Relaxed surfaces of Hg4S5Se3O28 (P1)

Miller indices refer to the conventional cell with roughly a = 5.1 Å, b = 15.8 Å, c = 7.3 Å, alpha = 90.0°, beta = 108.8°, gamma = 90.0°. A slab's termination, or an adsorbate's site, needn't be the most stable one. Unless it was free, the lattice is the bulk crystal's, which may come from another functional.

A (100) slab (12 Hg, 84 O, 15 S and 9 Se atoms), relaxed in r2SCAN+rVV10 with the first 44 atoms held:
120
Lattice="7.328 0 0 0.1175 15.8226 0 0 0 28.6862" pbc="T T F"
O 0.916 3.419 11.92
O 4.596 4.604 11.901
O 3.522 11.416 11.918
O 7.302 12.64 12.127
O 1.085 10.085 12.604
O 4.798 13.811 12.691
O 1.492 7.678 12.837
O 5.155 0.38 12.907
Hg 3.688 2.427 13.304
Hg 7.345 5.631 13.289
O 5.568 10.261 13.326
Se 4.021 10.776 13.287
S 1.617 8.979 13.412
O 3.205 9.193 13.414
S 0.346 13.193 13.382
O 1.747 13.601 13.464
O 6.953 14.655 13.487
S 5.365 14.902 13.491
O 1.649 1.137 13.897
O 5.315 6.918 13.855
O 6.454 3.582 14.011
O 2.805 4.49 13.995
O 7.249 12.492 14.573
O 3.701 11.526 14.681
O 1.162 9.123 14.771
O 4.907 14.783 14.852
O 3.275 6.847 15.22
S 4.863 7.053 15.216
S 1.191 1.04 15.258
O 6.933 1.238 15.256
O 4.567 2.307 15.336
O 0.913 5.77 15.309
Hg 6.473 10.415 15.344
Se 6.114 2.822 15.392
Se 2.463 5.263 15.367
Hg 2.847 13.577 15.397
O 5.001 8.347 15.804
O 1.451 15.583 15.882
O 1.714 2.175 16.034
O 5.39 5.936 16.015
O 2.946 4.642 16.75
O 6.594 3.457 16.768
O 1.872 11.454 16.767
O 5.652 12.678 16.976
O 5.708 11.037 7.003
O 6.202 14.056 7.481
O 1.319 12.642 7.561
O 6.479 0.629 7.811
O 3.118 8.539 7.991
S 6.697 15.067 8.344
O 1.013 14.958 8.415
Se 6.143 10.795 8.502
O 3.198 13.947 8.483
Hg 1.453 7.529 8.611
S 1.8 13.518 8.568
Hg 5.214 2.106 8.831
O 0.251 10.039 8.786
O 3.195 10.863 8.838
O 3.1 1.132 9.049
O 6.966 6.691 8.954
O 4.55 4.239 9.134
O 5.079 9.347 9.103
S 3.53 9.491 9.117
O 0.368 3.311 9.177
O 5.938 11.888 9.699
O 6.241 15.022 9.739
O 1.496 13.127 9.968
O 4.951 6.713 10.219
O 2.556 5.649 10.296
S 6.483 6.874 10.385
O 3.008 8.97 10.366
Hg 4.475 13.607 10.411
S 2.73 0.979 10.458
Se 4.041 5.063 10.463
O 1.174 1.065 10.574
Se 0.257 2.696 10.664
Hg 1.213 11.047 10.658
O 6.765 8.158 10.929
O 6.104 2.083 10.961
O 6.993 5.724 11.145
O 3.155 15.525 11.053
O 3.294 2.143 11.189
O 6.831 10.245 17.464
O 3.251 13.903 17.531
O 7.104 7.811 17.688
O 3.532 0.5 17.751
O 0.279 13.867 17.756
Hg 5.356 5.134 18.068
S 6.269 13.358 18.064
O 5.459 14.861 18.112
S 7.368 9.104 18.216
Se 2.457 10.938 18.172
Hg 2.236 2.572 18.265
O 1.58 9.274 18.345
O 3.953 10.363 18.292
S 3.904 15.011 18.279
O 3.578 6.826 18.564
O 4.415 3.176 18.729
O 0.617 1.118 18.901
O 0.58 4.212 19.171
O 6.141 12.813 19.389
O 1.958 11.724 19.528
O 1.428 6.76 19.736
O 6.921 9.305 19.652
Hg 1.423 13.897 19.739
O 3.571 14.815 19.693
O 6.235 6.134 19.904
S 2.972 6.595 19.876
O 5.753 1.141 19.986
Hg 5.04 8.642 20.045
S 0.026 1.018 20.251
Se 4.702 2.596 20.306
Se 0.304 5.342 20.312
O 3.26 5.339 20.487
O 3.312 1.93 20.744
O 0.207 15.432 20.718
O 3.318 7.801 20.755
O 0.434 1.979 21.208
O 5.523 3.63 21.193
O 0.616 5.177 21.852

A (010) slab (4 Hg, 28 O, 5 S and 3 Se atoms), relaxed in r2SCAN+rVV10 with the first 20 atoms held:
40
Lattice="5.1214 0 0 -2.3607 6.9373 0 0 0 30.6079" pbc="T T F"
O 1.568 3.936 11.871
O -0.763 3.199 12.038
S 0.309 3.956 12.581
Hg 3.775 0.037 12.949
O -0.062 5.31 12.988
O 0.586 1.012 13.204
O 0.652 3.311 14.042
O 2.604 1.815 14.16
S 1.168 1.81 14.289
O 2.338 5.814 14.951
O 0.656 1.537 15.594
S 1.802 5.481 16.236
O 0.367 5.477 16.343
O 2.313 3.98 16.433
O 2.377 6.229 17.364
O 3.159 1.768 17.502
Hg 1.519 0.282 17.638
Se 2.717 3.252 18.016
O -1.252 4.151 18.641
O 1.306 3.131 18.787
O -0.71 4.669 7.19
S -0.143 5.116 8.409
O 1.296 5.174 8.549
O -0.654 6.672 8.537
O 0.978 2.026 9.539
O -0.695 4.464 9.647
Hg 2.599 3.441 9.784
Se 1.372 0.516 10.117
O -2.188 6.629 10.782
O 2.793 0.666 10.895
O 0.149 6.541 19.698
O 0.013 0.536 19.868
Se 1.548 6.671 20.509
Hg 0.288 3.759 20.838
O 3.587 2.702 20.937
O 1.916 5.157 21.098
O 3.545 0.517 22.086
O 1.599 2.02 22.069
S 3.038 2.074 22.192
O 3.621 2.549 23.394

A (010) slab (8 Hg, 56 O, 10 S and 6 Se atoms), relaxed in r2SCAN+rVV10 with the first 43 atoms held:
80
Lattice="5.1214 0 0 -2.3607 6.9373 0 0 0 46.4301" pbc="T T F"
O 2.338 5.814 14.951
O 0.656 1.537 15.594
S 1.802 5.481 16.236
O 0.367 5.477 16.343
O 2.313 3.98 16.433
O 2.377 6.229 17.364
O 3.159 1.768 17.502
Hg 1.519 0.282 17.638
Se 2.717 3.252 18.016
O -1.252 4.151 18.641
O 1.306 3.131 18.787
O 0.112 6.611 19.695
O -0.085 0.695 19.826
Se 1.527 6.732 20.458
Hg 0.35 3.747 20.842
O 1.976 5.246 20.965
O 3.564 2.775 21.125
O 3.499 0.519 22.043
O 1.55 2.011 22.124
S 2.985 2.022 22.249
O -0.537 5.003 22.892
O 3.507 2.345 23.538
S -0.024 5.31 24.189
O 1.41 5.317 24.323
O -0.531 6.814 24.403
O -0.609 4.549 25.301
O 0.992 2.088 25.472
Hg 2.612 3.595 25.61
Se 1.458 0.612 25.987
O -2.033 6.638 26.638
O 2.886 0.761 26.726
O 1.648 4.087 27.693
O -0.683 3.35 27.86
S 0.389 4.107 28.403
Hg 3.854 0.188 28.771
O 0.018 5.462 28.81
O 0.666 1.164 29.026
O 0.731 3.462 29.864
O 2.684 1.966 29.982
S 1.248 1.961 30.111
O 2.417 5.965 30.774
O 0.736 1.689 31.417
S 1.882 5.632 32.058
O -0.675 4.691 7.221
S -0.098 5.146 8.433
O 1.341 5.197 8.565
O -0.6 6.706 8.551
O 1.028 2.064 9.549
O -0.649 4.506 9.679
Hg 2.651 3.47 9.808
Se 1.413 0.551 10.128
O -2.158 6.669 10.777
O 2.828 0.7 10.914
O 1.608 3.998 11.895
O -0.727 3.196 12.052
S 0.334 3.99 12.59
Hg 3.814 0.054 12.955
O -0.077 5.349 12.989
O 0.642 1.035 13.186
O 0.677 3.349 14.074
O 2.649 1.844 14.191
S 1.203 1.829 14.298
O 2.418 4.122 32.238
O 0.437 5.607 32.171
O 2.44 6.398 33.195
O 3.275 1.902 33.391
Hg 1.603 0.426 33.455
Se 2.746 3.39 33.865
O 1.282 3.225 34.546
O -1.28 4.356 34.529
O 0.258 6.591 35.464
O 0.129 0.535 35.781
Se 1.608 6.71 36.353
Hg 0.274 3.83 36.645
O 3.604 2.714 36.693
O 1.908 5.192 36.976
O 3.527 0.568 37.905
O 1.616 2.108 37.882
S 3.056 2.137 37.976
O 3.672 2.644 39.149
